Relaxed structures: PbZr0.5Ti0.5O3/CaHf0.5Sn0.5O3 on YLuO3(001)

Each layer is strained to the substrate's lattice, and an alloy is one ordered cell. In a superlattice, the layers' middles were held while the interfaces relaxed.

Bulk CaHf0.5Sn0.5O3, strained in its (001) plane, started from a⁻a⁻c⁺ tilts (CaHf0.5Sn0.5O3), relaxed in r2SCAN:
{"group": "P2_1/c", "cell": {"a": 5.754, "b": 5.754, "c": 9.711, "beta": 126.26}, "sites": [["Ca", "4e", 0.2384, 0.5449, 0.2485], ["Hf", "2d", 0.5, 0, 0.5], ["O", "4e", 0.1531, 0.7052, 0.9484], ["O", "4e", 0.2414, 0.206, 0.947], ["O", "4e", 0.3505, 0.5369, 0.7481], ["Sn", "2a", 0, 0, 0]]}

Bulk CaHf0.5Sn0.5O3, strained in its (001) plane, started from a⁻a⁻c⁻ tilts (CaHf0.5Sn0.5O3), relaxed in r2SCAN:
{"group": "P-1", "cell": {"a": 5.65, "b": 5.651, "c": 5.663, "alpha": 91.99, "beta": 118.85, "gamma": 118.78}, "sites": [["Ca", "2i", 0.4785, 0.2494, 0.7276], ["Hf", "1a", 0, 0, 0], ["O", "2i", 0.0007, 0.8093, 0.3102], ["O", "2i", 0.1097, 0.7483, 0.8582], ["O", "2i", 0.4991, 0.6905, 0.69], ["Sn", "1g", 0, 0.5, 0.5]]}

A superlattice of the two layers (11 Ca, 6 Hf, 72 O, 13 Pb, 5 Sn, 7 Ti and 6 Zr atoms), relaxed in r2SCAN:
120
Lattice="5.754 0 0 0 5.754 0 -0.2058 0 47.5004" pbc="T T T"
Hf 0.006 5.667 0.045
Ti 2.848 2.773 0.089
O 4.13 1.385 0.357
O 4.45 4.192 0.409
Ca 5.714 2.631 1.922
O 2.373 3.05 1.924
Ca 2.899 5.474 1.905
O 0.55 0.236 1.991
O 4.033 1.155 3.503
O 4.596 4.032 3.515
Sn -0.017 0 3.923
Hf 2.888 2.867 3.917
O 1.174 1.694 4.321
O 1.694 4.565 4.302
Ca 2.806 0.255 5.871
O 3.464 2.662 5.888
Ca 0.056 3.134 5.853
O 5.155 5.536 5.861
O 1.174 1.692 7.415
O 1.69 4.573 7.426
Hf -0.01 0 7.83
Sn 2.867 2.877 7.83
O 4.044 1.181 8.234
O 4.561 4.062 8.245
O 0.576 0.212 9.802
Ca 5.683 2.619 9.799
O 2.276 3.089 9.773
Ca 2.923 5.496 9.776
O 4.046 1.185 11.33
O 4.562 4.058 11.341
Sn -0.015 0 11.745
Hf 2.862 2.877 11.745
O 1.162 1.696 12.149
O 1.679 4.569 12.159
Ca 2.802 0.258 13.714
O 3.448 2.665 13.717
Ca 0.041 3.135 13.691
O 5.148 5.542 13.688
O 1.162 1.69 15.228
O 1.681 4.575 15.262
Hf -0.025 0.007 15.652
Sn 2.855 2.871 15.654
O 4.025 1.174 16.058
O 4.548 4.061 16.075
O 0.558 0.231 17.616
Ca 5.669 2.641 17.645
O 2.26 3.069 17.59
Ca 2.901 5.473 17.587
O 4.027 1.202 19.165
O 4.486 4.095 19.161
Sn -0.043 0.002 19.541
Hf 2.82 2.86 19.568
O 1.594 4.525 19.886
O 1.082 1.733 19.951
O 5.306 5.528 21.523
Pb 2.795 0.152 21.585
O 3.32 2.838 21.59
Ca 0.019 3.133 21.597
O 1.268 1.614 23.167
O 1.507 4.321 23.268
Zr -0.038 0.124 23.519
Ti 2.871 2.989 23.473
O 4.072 1.321 23.72
O 4.335 4.134 23.753
O 2.558 2.732 25.444
Pb 2.887 0.264 25.528
Pb -0.051 3.159 25.541
O 0.199 5.636 25.579
O 4.25 1.311 27.318
O 4.351 4.27 27.314
Ti -0.068 0.095 27.533
Zr 2.825 2.97 27.509
O 1.339 1.343 27.736
O 1.308 4.297 27.737
Pb 2.74 0.215 29.528
Pb -0.015 3.087 29.49
O 5.393 5.653 29.45
O 3.084 2.767 29.579
O 1.391 1.476 31.262
O 1.39 4.276 31.262
Zr -0.096 0 31.52
Ti 2.781 2.877 31.52
O 4.172 1.478 31.778
O 4.171 4.278 31.778
O 2.452 2.877 33.449
Pb 2.839 0 33.511
Pb 5.573 2.877 33.524
O 0.206 0 33.586
O 4.241 1.401 35.257
O 4.24 4.355 35.257
Ti -0.123 0 35.515
Zr 2.754 2.877 35.515
O 1.268 1.399 35.773
O 1.266 4.353 35.773
O 5.302 0 37.444
Pb 2.669 0 37.519
Pb -0.066 2.877 37.506
O 3.055 2.877 37.581
O 1.334 1.523 39.298
O 1.33 4.321 39.258
Ti 2.759 2.818 39.5
Zr -0.161 5.701 39.501
O 4.155 1.558 39.731
O 4.061 4.364 39.711
O 2.46 3.035 41.466
Pb 2.74 5.481 41.501
O 0.086 0.135 41.587
Pb -0.158 2.605 41.56
O 4.228 1.489 43.34
O 4.171 4.442 43.344
Zr 2.716 2.799 43.541
Ti -0.179 5.672 43.528
O 1.163 1.525 43.703
O 1.268 4.471 43.715
O 5.349 0.155 45.487
Pb -0.157 2.627 45.477
Pb 2.633 5.502 45.534
O 2.934 3.041 45.62
O 1.107 1.71 47.324
O 1.472 4.54 47.347
